Relaxed structures: Fm-3m ThSe(100) on I-42d AgInSe2(101)

7 cells of ThSe(100) on 3 of AgInSe2(101), with [001] along [010]; the film is strained by +3.4% and −4.0% in the plane and +0.3% along its normal. The learned potential PET-MAD placed the film on the substrate, for up to three pairs of terminations. DFT then relaxed up to 6 Å on each side of the interface, with the rest of the substrate held and the rest of the film rigid, and the same atoms of each slab alone.

The interface (30 Ag, 30 In, 88 Se and 28 Th atoms), relaxed in r2SCAN+rVV10:
176
Lattice="6.1283 0 0 -3.0641 19.9169 0 0 0 51.2" pbc="T T F"
Se 4.161 1.218 6.793
Se 1.097 7.857 6.793
Se -1.967 14.496 6.793
Ag 2.943 6.378 7.498
Ag -0.121 13.017 7.498
Ag 2.943 19.656 7.498
Ag -0.314 2.544 8.22
Ag 2.75 9.183 8.22
Ag -0.314 15.822 8.22
Se 4.758 5.061 8.563
Se 1.694 11.7 8.563
Se -1.37 18.339 8.563
In 3.163 0.571 9.061
In 0.099 7.21 9.061
In 3.163 13.849 9.061
Se 1.633 2.544 9.888
Se 4.698 9.182 9.888
Se 1.633 15.821 9.888
In 3.085 4.623 10.524
In 0.02 11.262 10.524
In 3.084 17.901 10.524
Se 1.527 6.586 11.166
Se -1.537 13.225 11.166
Se 1.527 19.864 11.166
Ag 0 1.964 11.878
Ag 3.064 8.603 11.878
Ag 0 15.242 11.878
Se 4.564 3.978 12.557
Se 1.5 10.616 12.557
Se -1.565 17.256 12.557
Ag 0 5.991 13.237
Ag 3.064 12.63 13.237
Ag 0 19.269 13.237
Se 1.532 1.38 13.945
Se 4.596 8.019 13.945
Se 1.532 14.658 13.945
In 3.064 3.378 14.596
In 0 10.017 14.596
In 3.064 16.656 14.596
Se 1.565 5.392 15.276
Se -1.5 12.031 15.276
Se 1.565 18.67 15.276
In 0 0.766 15.955
In 3.064 7.405 15.955
In 0 14.044 15.955
Se 4.596 2.764 16.606
Se 1.532 9.403 16.606
Se -1.532 16.042 16.606
Ag 0 4.793 17.314
Ag 3.064 11.432 17.314
Ag 0 18.071 17.314
Se 1.5 0.167 17.994
Se 4.564 6.806 17.994
Se 1.5 13.445 17.994
Ag 3.064 2.18 18.673
Ag 0 8.819 18.673
Ag 3.064 15.458 18.673
Se 1.532 4.209 19.382
Se -1.532 10.848 19.382
Se 1.532 17.486 19.382
In 3.064 6.207 20.032
In 0 12.846 20.032
In 3.064 19.485 20.032
Se 4.629 1.581 20.712
Se 1.565 8.22 20.712
Se -1.5 14.859 20.712
In 0 3.595 21.392
In 3.064 10.233 21.392
In 0 16.872 21.392
Se 4.596 5.593 22.042
Se 1.532 12.232 22.042
Se -1.532 18.871 22.042
Ag 3.064 0.982 22.751
Ag 0 7.621 22.751
Ag 3.064 14.26 22.751
Se 1.5 2.995 23.43
Se 4.564 9.634 23.43
Se 1.5 16.273 23.43
Ag 3.064 5.009 24.11
Ag 0 11.648 24.11
Ag 3.064 18.287 24.11
Se 4.596 0.398 24.818
Se 1.532 7.037 24.818
Se -1.532 13.676 24.818
In 0 2.396 25.469
In 3.064 9.035 25.469
In 0 15.674 25.469
Se 4.629 4.41 26.149
Se 1.565 11.049 26.149
Se -1.5 17.688 26.149
In 0 6.423 26.828
In 3.064 13.062 26.828
In 0 19.701 26.828
Se 1.532 1.782 27.479
Se 4.596 8.421 27.479
Se 1.532 15.06 27.479
Ag 2.698 17.389 27.904
Ag 2.835 3.953 28.1
Ag -0.194 10.571 28.071
Se 1.659 6.119 28.874
Se -1.594 12.593 28.876
Se 1.409 19.334 29.011
Ag -0.077 14.746 29.506
Se 4.852 3.378 29.772
Se 1.574 9.596 29.823
Ag 0.356 1.248 29.877
Ag 3.668 7.902 30.031
Se -1.897 16.527 29.966
In 2.711 11.769 30.513
In 0.245 5.18 30.838
In -0.094 18.136 30.787
Se 1.212 13.677 31.55
Se 1.841 0.376 31.911
In 4.101 2.131 32.004
Se -0.912 7.205 32.106
In 3.589 15.18 32.163
In 0.803 9.433 32.349
Se 1.9 3.899 32.509
Se 4.246 10.984 32.474
Se 1.557 17.494 32.688
Th -0.377 13.021 33.953
Th 0.41 1.805 34.169
Se 2.557 7.36 34.849
Se -0.508 4.498 34.998
Th 2.655 10.244 35.036
Se 2.596 13.142 35.021
Th 0.134 18.668 35.009
Se 3.323 1.648 35.143
Se -0.441 15.727 35.125
Th -0.505 7.411 35.193
Se -2.907 18.967 35.162
Th 2.598 4.5 35.322
Se -0.404 10.404 35.269
Th 2.616 16.041 35.301
Th -0.135 4.526 37.943
Th 2.772 7.396 37.894
Th 2.689 1.734 38.005
Th 2.662 13.121 38.003
Th 0.015 15.946 38.016
Th 2.682 18.733 38.021
Th -0.454 10.206 38.095
Se 2.61 10.254 38.167
Se -0.382 13.089 38.164
Se -0.376 18.786 38.178
Se 5.744 1.679 38.262
Se 2.93 4.566 38.334
Se -0.281 7.367 38.261
Se 3.067 15.923 38.297
Se 2.785 1.698 40.934
Se -0.279 4.543 40.934
Se 2.785 7.388 40.934
Se -0.279 10.233 40.934
Se 2.785 13.079 40.934
Se -0.279 15.924 40.934
Se 2.785 18.769 40.934
Th 5.849 1.698 41.356
Th 2.785 4.543 41.356
Th -0.279 7.388 41.356
Th 2.785 10.233 41.356
Th -0.279 13.079 41.356
Th 2.785 15.924 41.356
Th -0.279 18.769 41.356
Th 2.779 1.676 43.802
Th -0.285 4.521 43.802
Th 2.779 7.366 43.802
Th -0.285 10.212 43.802
Th 2.779 13.057 43.802
Th -0.285 15.902 43.802
Th 2.779 18.747 43.802
Se 5.841 1.676 44.465
Se 2.777 4.521 44.465
Se -0.287 7.366 44.465
Se 2.777 10.212 44.465
Se -0.287 13.057 44.465
Se 2.777 15.902 44.465
Se -0.287 18.747 44.465

The strained slab of Fm-3m ThSe(100) alone (28 Se and 28 Th atoms), relaxed in r2SCAN+rVV10:
56
Lattice="6.1283 0 0 -3.0641 19.9169 0 0 0 23.04" pbc="T T F"
Se 2.774 1.958 6.677
Se -0.29 4.803 6.677
Se 2.774 7.648 6.677
Se -0.29 10.494 6.677
Se 2.774 13.339 6.677
Se -0.29 16.184 6.677
Se 2.774 19.029 6.677
Th -0.29 1.958 7.36
Th 2.774 4.803 7.36
Th -0.29 7.649 7.36
Th 2.774 10.494 7.36
Th -0.29 13.339 7.36
Th 2.774 16.184 7.36
Th -0.29 19.03 7.36
Th 2.774 1.96 9.823
Th -0.29 4.806 9.823
Th 2.774 7.651 9.823
Th -0.29 10.496 9.823
Th 2.774 13.341 9.823
Th -0.29 16.187 9.823
Th 2.774 19.032 9.823
Se -0.29 1.961 10.294
Se 2.774 4.806 10.294
Se -0.29 7.651 10.294
Se 2.774 10.497 10.294
Se -0.29 13.342 10.294
Se 2.774 16.187 10.294
Se -0.29 19.032 10.294
Se 2.772 1.964 12.871
Se -0.292 4.809 12.871
Se 2.772 7.654 12.871
Se -0.292 10.499 12.871
Se 2.772 13.345 12.871
Se -0.292 16.19 12.871
Se 2.772 19.035 12.871
Th -0.292 1.964 13.293
Th 2.772 4.809 13.293
Th -0.292 7.654 13.293
Th 2.772 10.499 13.293
Th -0.292 13.345 13.293
Th 2.772 16.19 13.293
Th -0.292 19.035 13.293
Th 2.766 1.942 15.739
Th -0.298 4.787 15.739
Th 2.766 7.632 15.739
Th -0.298 10.478 15.739
Th 2.766 13.323 15.739
Th -0.298 16.168 15.739
Th 2.766 19.013 15.739
Se 5.828 1.942 16.402
Se 2.764 4.787 16.402
Se -0.301 7.632 16.402
Se 2.764 10.478 16.402
Se -0.301 13.323 16.402
Se 2.764 16.168 16.402
Se -0.301 19.014 16.402

The interface (30 Ag, 30 In, 88 Se and 28 Th atoms), relaxed in r2SCAN+rVV10:
176
Lattice="6.1283 0 0 -3.0641 19.9169 0 0 0 51.2" pbc="T T F"
Se 4.744 5.175 6.879
Se 1.68 11.814 6.879
Se -1.385 18.453 6.879
Se 1.494 2.68 7.791
Se 4.558 9.319 7.791
Se 1.494 15.958 7.791
In 2.665 0.447 8.167
In -0.399 7.086 8.167
In 2.665 13.725 8.167
In 3.045 4.545 8.691
In -0.019 11.184 8.691
In 3.045 17.823 8.691
Se 4.777 0.036 9.54
Se 1.713 6.675 9.54
Se -1.352 13.314 9.54
Ag 0.228 2.178 10.023
Ag 3.292 8.817 10.023
Ag 0.228 15.456 10.023
Se 4.532 3.963 10.775
Se 1.467 10.602 10.775
Se -1.597 17.241 10.775
Ag -0.015 5.971 11.418
Ag 3.049 12.61 11.418
Ag -0.015 19.249 11.418
Se 1.532 1.38 12.175
Se 4.596 8.019 12.175
Se 1.532 14.658 12.175
In 3.064 3.378 12.826
In 0 10.017 12.826
In 3.064 16.656 12.826
Se 1.565 5.392 13.505
Se -1.5 12.031 13.505
Se 1.565 18.67 13.505
In 0 0.766 14.185
In 3.064 7.405 14.185
In 0 14.044 14.185
Se 4.596 2.764 14.836
Se 1.532 9.403 14.836
Se -1.532 16.042 14.836
Ag 0 4.793 15.544
Ag 3.064 11.432 15.544
Ag 0 18.071 15.544
Se 1.5 0.167 16.224
Se 4.564 6.806 16.224
Se 1.5 13.445 16.224
Ag 3.064 2.18 16.903
Ag 0 8.819 16.903
Ag 3.064 15.458 16.903
Se 1.532 4.209 17.612
Se -1.532 10.848 17.612
Se 1.532 17.486 17.612
In 3.064 6.207 18.262
In 0 12.846 18.262
In 3.064 19.485 18.262
Se 4.629 1.581 18.942
Se 1.565 8.22 18.942
Se -1.5 14.859 18.942
In 0 3.595 19.621
In 3.064 10.233 19.621
In 0 16.872 19.621
Se 4.596 5.593 20.272
Se 1.532 12.232 20.272
Se -1.532 18.871 20.272
Ag 3.064 0.982 20.981
Ag 0 7.621 20.981
Ag 3.064 14.26 20.981
Se 1.5 2.995 21.66
Se 4.564 9.634 21.66
Se 1.5 16.273 21.66
Ag 3.064 5.009 22.34
Ag 0 11.648 22.34
Ag 3.064 18.287 22.34
Se 4.596 0.398 23.048
Se 1.532 7.037 23.048
Se -1.532 13.676 23.048
In 0 2.396 23.699
In 3.064 9.035 23.699
In 0 15.674 23.699
Se 4.629 4.41 24.378
Se 1.565 11.049 24.378
Se -1.5 17.688 24.378
In 0 6.423 25.058
In 3.064 13.062 25.058
In 0 19.701 25.058
Se 1.532 1.782 25.709
Se 4.596 8.421 25.709
Se 1.532 15.06 25.709
Ag 3.064 3.811 26.417
Ag 0 10.449 26.417
Ag 3.064 17.088 26.417
Se 1.5 5.824 27.097
Se -1.565 12.463 27.097
Se 1.5 19.102 27.097
Ag 0 1.198 27.776
Ag 3.064 7.837 27.776
Ag 0 14.476 27.776
Se -1.465 16.523 28.449
Se 4.561 3.204 28.492
Se 1.531 9.881 28.455
In 0.035 5.131 29.129
In 2.966 11.959 29.08
In 0.069 18.522 29.187
Se 1.658 0.665 29.765
Se 4.518 7.107 29.774
Se 1.521 13.9 29.996
In -0.216 9.236 30.254
In 3.203 15.856 30.495
In 3.198 2.59 30.633
Se 1.956 18.075 31.002
Se -1.61 11.307 31.146
Se 1.391 4.438 31.27
Ag 2.985 6.52 31.941
Ag -0.006 13.217 32.101
Ag -2.327 19.789 32.16
Se 0.966 8.216 32.299
Ag 2.736 10.003 32.336
Ag 5.105 4.982 32.446
Se -1.091 15.641 32.4
Ag -0.214 18.223 32.446
Se 4.732 1.613 32.523
Se 0.531 11.754 34.594
Se 3.829 8.841 34.724
Th -2.289 17.354 34.714
Th 3.352 0.343 34.947
Th -0.222 3.166 34.885
Se 2.78 3.201 34.891
Se 0.501 6.008 34.941
Se 3.074 14.519 34.921
Se 0.828 17.365 34.912
Se 0.306 0.302 35.015
Th 3.529 6.01 35.12
Th 0.664 8.896 35.118
Th 3.643 11.674 35.125
Th 0.055 14.586 35.118
Th 3.473 8.906 37.743
Th 0.201 11.764 37.703
Th 3.423 3.211 37.781
Th 0.073 6.073 37.828
Th 3.566 14.625 37.815
Th 0.11 17.447 37.761
Th 6.06 0.404 37.866
Se 0.341 3.234 38.042
Se 3.169 17.463 38.013
Se 3.004 0.381 38.051
Se 3.154 6.066 38.146
Se 0.377 8.926 38.137
Se 3.272 11.771 38.098
Se 0.493 14.603 38.114
Se 0.213 0.389 40.746
Se 3.278 3.234 40.746
Se 0.213 6.079 40.746
Se 3.278 8.925 40.746
Se 0.213 11.77 40.746
Se 3.278 14.615 40.746
Se 0.213 17.46 40.746
Th 3.277 0.389 41.168
Th 0.213 3.234 41.168
Th 3.278 6.079 41.168
Th 0.213 8.925 41.168
Th 3.277 11.77 41.168
Th 0.213 14.615 41.168
Th 3.277 17.46 41.168
Th 0.208 0.367 43.614
Th 3.272 3.212 43.614
Th 0.208 6.057 43.614
Th 3.272 8.903 43.614
Th 0.208 11.748 43.614
Th 3.272 14.593 43.614
Th 0.208 17.439 43.614
Se 3.269 0.367 44.277
Se 0.205 3.212 44.277
Se 3.269 6.058 44.277
Se 0.205 8.903 44.277
Se 3.269 11.748 44.277
Se 0.205 14.593 44.277
Se 3.269 17.439 44.277
